Relaxed structures: Fm-3m Al(110) on C2/c YNbO4(010)

7 cells of Al(110) on 3 of YNbO4(010), with [1-1-1] along [100]; the film is strained by +4.5% and −2.0% in the plane and −0.4% along its normal. The learned potential PET-MAD placed the film on the substrate, for up to three pairs of terminations. DFT then relaxed up to 6 Å on each side of the interface, with the rest of the substrate held and the rest of the film rigid, and the same atoms of each slab alone.

The interface (Al63Nb24O96Y24), relaxed in r2SCAN+rVV10:
207
Lattice="-4.6716 5.2699 0 -10.5473 -5.2699 0 0 0 48" pbc="T T F"
O -10.395 -1.086 7.039
O -5.322 -1.086 7.039
O -12.427 1.097 7.037
O -7.354 1.097 7.037
O -2.281 1.097 7.037
O -4.921 4.184 7.039
Y -9.078 -2.634 8.028
Y -8.677 2.636 8.028
Y -3.604 2.636 8.028
Nb -11.414 0.003 8.093
Nb -6.341 0.002 8.093
Nb -1.268 0.003 8.093
O -10.588 -4.006 8.92
O -12.636 -1.265 8.914
O -7.563 -1.265 8.914
O -10.187 1.264 8.92
O -5.114 1.264 8.92
O -7.162 4.005 8.914
O -8.106 -3.956 9.726
O -10.047 -1.314 9.726
O -4.974 -1.314 9.726
O -7.705 1.314 9.726
O -2.632 1.314 9.726
O -4.572 3.956 9.726
Nb -13.951 0.001 10.501
Nb -8.878 0.001 10.501
Nb -3.805 0.001 10.501
Y -11.613 -2.634 10.749
Y -6.54 -2.634 10.749
Y -6.139 2.635 10.749
O -10.486 -4.426 11.625
O -12.743 -0.844 11.623
O -7.67 -0.844 11.623
O -2.597 -0.844 11.623
O -10.085 0.844 11.625
O -5.012 0.844 11.625
O -7.884 -3.478 12.509
O -10.273 -1.791 12.509
O -5.2 -1.791 12.509
O -7.483 1.791 12.509
O -2.41 1.791 12.509
O -4.798 3.478 12.509
Y -11.414 0 13.407
Y -6.341 0 13.407
Y -1.268 0 13.407
Nb -9.078 -2.635 13.649
Nb -8.677 2.635 13.649
Nb -3.604 2.635 13.649
O -10.239 -3.93 14.469
O -12.991 -1.34 14.469
O -7.918 -1.339 14.469
O -2.845 -1.339 14.469
O -9.838 1.34 14.469
O -4.765 1.339 14.469
O -10.454 -1.34 15.163
O -5.381 -1.339 15.163
O -12.374 1.34 15.163
O -7.301 1.34 15.163
O -2.228 1.339 15.163
O -4.98 3.93 15.163
Nb -11.615 -2.635 15.983
Nb -6.542 -2.635 15.983
Nb -6.141 2.635 15.983
Y -13.951 0 16.224
Y -8.878 0 16.224
Y -3.805 0 16.224
O -10.42 -3.478 17.123
O -12.809 -1.791 17.123
O -7.736 -1.791 17.123
O -10.019 1.791 17.123
O -4.946 1.791 17.123
O -7.335 3.478 17.123
O -10.22 -0.844 17.973
O -5.147 -0.844 17.973
O -12.609 0.844 17.973
O -7.536 0.844 17.973
O -2.463 0.844 17.973
O -4.745 4.426 17.973
Y -9.078 -2.635 18.871
Y -8.677 2.635 18.871
Y -3.604 2.635 18.871
Nb -11.414 0 19.112
Nb -6.341 0 19.112
Nb -1.268 0 19.112
O -10.655 -3.975 19.932
O -12.575 -1.295 19.932
O -7.502 -1.296 19.932
O -10.253 1.296 19.932
O -5.181 1.296 19.932
O -7.101 3.974 19.932
O -8.118 -3.975 20.627
O -10.038 -1.295 20.627
O -4.965 -1.296 20.627
O -7.717 1.296 20.627
O -2.644 1.296 20.627
O -4.564 3.975 20.627
Nb -13.951 0 21.447
Nb -8.878 0 21.447
Nb -3.805 0 21.447
Y -11.615 -2.635 21.688
Y -6.542 -2.635 21.688
Y -6.141 2.635 21.688
O -10.473 -4.426 22.586
O -12.756 -0.844 22.586
O -7.683 -0.844 22.586
O -2.61 -0.844 22.586
O -10.072 0.844 22.586
O -4.999 0.844 22.586
O -2.391 1.802 23.396
O -4.817 3.469 23.396
O -7.891 -3.478 23.466
O -10.284 -1.774 23.471
O -5.193 -1.791 23.466
O -7.471 1.776 23.471
Y -11.42 0.021 24.328
Y -6.335 -0.019 24.328
Y -1.268 0.001 24.294
Nb -3.604 2.636 24.532
Nb -9.09 -2.63 24.605
Nb -8.664 2.632 24.606
O -10.325 -3.872 25.436
O -7.859 -1.371 25.415
O -12.93 -1.342 25.366
O -4.826 1.346 25.367
O -9.895 1.374 25.415
O -7.429 3.875 25.437
O -2.351 1.295 25.996
O -4.855 3.979 25.996
O -7.81 -3.902 26.168
O -5.272 -1.364 26.168
O -10.415 -1.331 26.17
O -7.339 1.336 26.171
Nb -11.784 -2.589 26.749
Nb -5.97 2.595 26.75
Nb -6.542 -2.632 26.931
Y -8.877 0.002 27.043
Y -3.725 -0.088 27.156
Y -14.029 0.094 27.156
O -13.06 -1.875 27.993
O -4.692 1.883 27.993
O -10.951 -3.697 28.077
O -7.451 -1.429 28.095
O -10.298 1.438 28.094
O -6.801 3.705 28.077
Al -3.603 2.64 29.374
Al -7.461 -0.56 29.792
Al -10.285 0.579 29.794
Al -11.091 -3.553 29.889
Al -6.659 3.568 29.889
Al -8.352 -4.158 30.017
Al -4.725 -1.094 30.02
Al -2.773 0.583 31.055
Al -4.427 4.703 31.054
Al -9.402 -1.855 31.198
Al -12.15 -1.225 31.168
Al -5.598 1.243 31.171
Al -8.346 1.874 31.202
Al -6.539 -2.626 31.352
Al -8.477 -4.184 32.687
Al -11.292 -3.448 32.664
Al -4.599 -1.067 32.688
Al -7.474 -0.337 32.66
Al -10.274 0.356 32.66
Al -3.6 2.645 32.655
Al -6.455 3.468 32.664
Al -12.199 -1.153 34.046
Al -5.548 1.173 34.046
Al -6.538 -2.625 34.072
Al -9.363 -1.891 34.056
Al -2.698 0.406 34.054
Al -8.384 1.911 34.057
Al -4.502 4.884 34.054
Al -8.464 -4.131 35.485
Al -11.305 -3.378 35.485
Al -4.611 -1.119 35.485
Al -7.452 -0.367 35.485
Al -10.294 0.386 35.485
Al -3.6 2.645 35.485
Al -6.441 3.398 35.485
Al -6.535 -2.628 36.904
Al -9.377 -1.875 36.904
Al -12.218 -1.122 36.904
Al -2.682 0.384 36.904
Al -5.524 1.137 36.904
Al -8.365 1.889 36.904
Al -4.512 4.901 36.904
Al -8.46 -4.133 38.272
Al -11.302 -3.381 38.272
Al -4.608 -1.122 38.272
Al -7.449 -0.369 38.272
Al -10.291 0.384 38.272
Al -3.596 2.642 38.272
Al -6.438 3.395 38.272
Al -6.531 -2.629 39.73
Al -9.373 -1.876 39.73
Al -12.214 -1.123 39.73
Al -2.678 0.382 39.73
Al -5.52 1.135 39.73
Al -8.361 1.888 39.73
Al -4.508 4.899 39.73
Al -8.458 -4.137 41.031
Al -11.299 -3.384 41.031
Al -4.605 -1.126 41.031
Al -7.446 -0.373 41.031
Al -10.288 0.38 41.031
Al -3.593 2.639 41.031
Al -6.435 3.392 41.031

The strained slab of Fm-3m Al(110) alone (Al63), relaxed in r2SCAN+rVV10:
63
Lattice="-4.6716 5.2699 0 -10.5473 -5.2699 0 0 0 25.6" pbc="T T F"
Al -8.465 -4.124 7.125
Al -11.307 -3.371 7.125
Al -4.613 -1.112 7.125
Al -7.454 -0.36 7.125
Al -10.296 0.393 7.125
Al -3.601 2.652 7.125
Al -6.442 3.405 7.125
Al -6.539 -2.618 8.489
Al -9.38 -1.865 8.49
Al -12.222 -1.112 8.49
Al -2.686 0.393 8.489
Al -5.528 1.146 8.489
Al -8.369 1.899 8.489
Al -4.516 4.91 8.49
Al -8.466 -4.123 9.934
Al -11.307 -3.371 9.934
Al -4.613 -1.112 9.934
Al -7.454 -0.359 9.934
Al -10.296 0.394 9.934
Al -3.601 2.652 9.934
Al -6.443 3.405 9.934
Al -6.54 -2.617 11.35
Al -9.381 -1.865 11.35
Al -12.223 -1.112 11.35
Al -2.687 0.394 11.35
Al -5.528 1.147 11.35
Al -8.37 1.9 11.35
Al -4.517 4.911 11.35
Al -8.467 -4.123 12.797
Al -11.308 -3.37 12.797
Al -4.614 -1.111 12.797
Al -7.455 -0.359 12.797
Al -10.297 0.394 12.797
Al -3.603 2.653 12.797
Al -6.444 3.406 12.797
Al -6.538 -2.619 14.215
Al -9.38 -1.867 14.215
Al -12.221 -1.114 14.215
Al -2.685 0.392 14.215
Al -5.527 1.145 14.215
Al -8.368 1.898 14.215
Al -4.515 4.909 14.215
Al -8.463 -4.125 15.584
Al -11.305 -3.372 15.584
Al -4.61 -1.114 15.584
Al -7.452 -0.361 15.584
Al -10.293 0.392 15.584
Al -3.599 2.651 15.584
Al -6.441 3.403 15.584
Al -6.534 -2.621 17.041
Al -9.376 -1.868 17.041
Al -12.217 -1.115 17.041
Al -2.681 0.391 17.041
Al -5.523 1.143 17.041
Al -8.364 1.896 17.041
Al -4.511 4.908 17.041
Al -8.461 -4.129 18.343
Al -11.302 -3.376 18.343
Al -4.608 -1.117 18.343
Al -7.449 -0.364 18.343
Al -10.291 0.388 18.343
Al -3.596 2.647 18.343
Al -6.438 3.4 18.343
